Relaxed surfaces of Ta4C3 (Pm-3m)

Miller indices refer to the conventional cell with roughly a = 4.4 Å. A slab's termination, or an adsorbate's site, needn't be the most stable one. Unless it was free, the lattice is the bulk crystal's, which may come from another functional.

A (100) slab (6 C and 8 Ta atoms), relaxed in r2SCAN with the first 7 atoms held:
14
Lattice="4.425 0 0 0 4.425 0 0 0 21.5375" pbc="T T F"
C 0 0 9.662
Ta 2.212 0 9.662
Ta 0 2.212 9.662
Ta 0 0 11.875
C 2.212 0 11.875
C 0 2.212 11.875
Ta 2.212 2.212 11.875
C 2.212 0 7.345
C 0 2.212 7.345
Ta 0 0 7.578
Ta 2.212 2.212 7.582
Ta 2.212 0 13.949
Ta 0 2.212 13.949
C 0 0 14.253

A (100) slab (6 C and 8 Ta atoms), relaxed in r2SCAN with the first 7 atoms held:
14
Lattice="4.425 0 0 0 4.425 0 0 0 21.5375" pbc="T T F"
C 2.212 0 6.095
C 0 2.212 6.095
Ta 0 0 6.328
Ta 2.212 2.212 6.332
C 0 0 8.412
Ta 2.212 0 8.412
Ta 0 2.212 8.412
Ta 0 0 10.528
C 2.212 0 10.603
C 0 2.212 10.603
Ta 2.212 2.212 10.704
Ta 2.212 0 12.674
Ta 0 2.212 12.674
C 0 0 12.998

A (100) slab (6 C and 8 Ta atoms), relaxed in r2SCAN with the first 7 atoms held:
14
Lattice="4.425 0 0 0 4.425 0 0 0 21.5375" pbc="T T F"
C 0 0 6.035
Ta 2.212 0 6.338
Ta 0 2.212 6.338
Ta 0 0 8.412
C 2.212 0 8.412
C 0 2.212 8.412
Ta 2.212 2.212 8.412
C 0 0 10.624
Ta 2.212 0 10.577
Ta 0 2.212 10.577
Ta 0 0 12.688
Ta 2.212 2.212 12.662
C 2.212 0 12.909
C 0 2.212 12.909

A (100) slab with F added as an adsorbate (12 C, 1 F and 16 Ta atoms), relaxed in r2SCAN with the first 14 atoms held:
29
Lattice="4.425 4.425 0 -4.425 4.425 0 0 0 21.5375" pbc="T T F"
C 0 2.212 6.095
C -2.212 4.425 6.095
C 2.212 4.425 6.095
C 0 6.637 6.095
Ta 0 0 6.328
Ta -2.212 2.212 6.332
Ta 2.212 2.212 6.332
Ta 0 4.425 6.328
C 0 0 8.412
Ta 0 2.212 8.412
Ta -2.212 4.425 8.412
C 0 4.425 8.412
Ta 2.212 4.425 8.412
Ta 0 6.637 8.412
Ta -0.026 0.026 10.531
Ta 0.017 4.408 10.531
C -0.008 2.226 10.645
Ta 2.206 2.219 10.579
C -2.226 4.429 10.589
C 2.199 4.433 10.645
C -0.004 6.651 10.589
Ta -2.21 2.21 10.796
Ta -2.226 4.488 12.628
Ta -0.063 6.651 12.628
Ta -0.132 2.228 12.75
Ta 2.197 4.557 12.75
C -4.387 4.387 12.915
C -0.044 4.469 13
F -1.641 1.641 14.186

A (100) slab with F added as an adsorbate (12 C, 1 F and 16 Ta atoms), relaxed in r2SCAN with the first 14 atoms held:
29
Lattice="4.425 4.425 0 -4.425 4.425 0 0 0 21.5375" pbc="T T F"
C 0 0 6.035
C 0 4.425 6.035
Ta 0 2.212 6.338
Ta -2.212 4.425 6.338
Ta 2.212 4.425 6.338
Ta 0 6.637 6.338
Ta 0 0 8.412
Ta -2.212 2.212 8.412
C 0 2.212 8.412
Ta 2.212 2.212 8.412
C -2.212 4.425 8.412
Ta 0 4.425 8.412
C 2.212 4.425 8.412
C 0 6.637 8.412
Ta -0.102 2.211 10.57
Ta -2.212 4.321 10.57
C 0 4.424 10.636
Ta 2.212 4.526 10.569
Ta 0.102 6.636 10.57
C 0 8.849 10.636
Ta -0.001 4.423 12.694
Ta 2.212 6.635 12.653
Ta 0.001 8.848 12.694
C 0.019 2.21 12.891
C -2.212 4.441 12.89
C 2.212 4.402 12.891
C -0.019 6.635 12.891
Ta -2.212 6.633 13.202
F -2.212 6.632 15.072

A (100) slab (12 C and 16 Ta atoms), relaxed in r2SCAN with the first 14 atoms held:
28
Lattice="4.425 4.425 0 -4.425 4.425 0 0 0 21.5375" pbc="T T F"
C 0 0 6.035
C 0 4.425 6.035
Ta 0 2.212 6.338
Ta -2.212 4.425 6.338
Ta 2.212 4.425 6.338
Ta 0 6.637 6.338
Ta 0 0 8.412
Ta -2.212 2.212 8.412
C 0 2.212 8.412
Ta 2.212 2.212 8.412
C -2.212 4.425 8.412
Ta 0 4.425 8.412
C 2.212 4.425 8.412
C 0 6.637 8.412
C 0 0 10.619
Ta 0.045 2.212 10.568
C 0 4.425 10.619
Ta 2.212 4.374 10.567
Ta -2.212 4.474 10.568
Ta -0.045 6.637 10.568
Ta 2.212 6.636 12.563
Ta 0 4.424 12.68
Ta 4.425 4.424 12.68
Ta -2.212 6.636 12.708
C -0.004 2.211 12.895
C -2.212 4.42 12.895
C 2.212 4.427 12.894
C 0.004 6.636 12.895
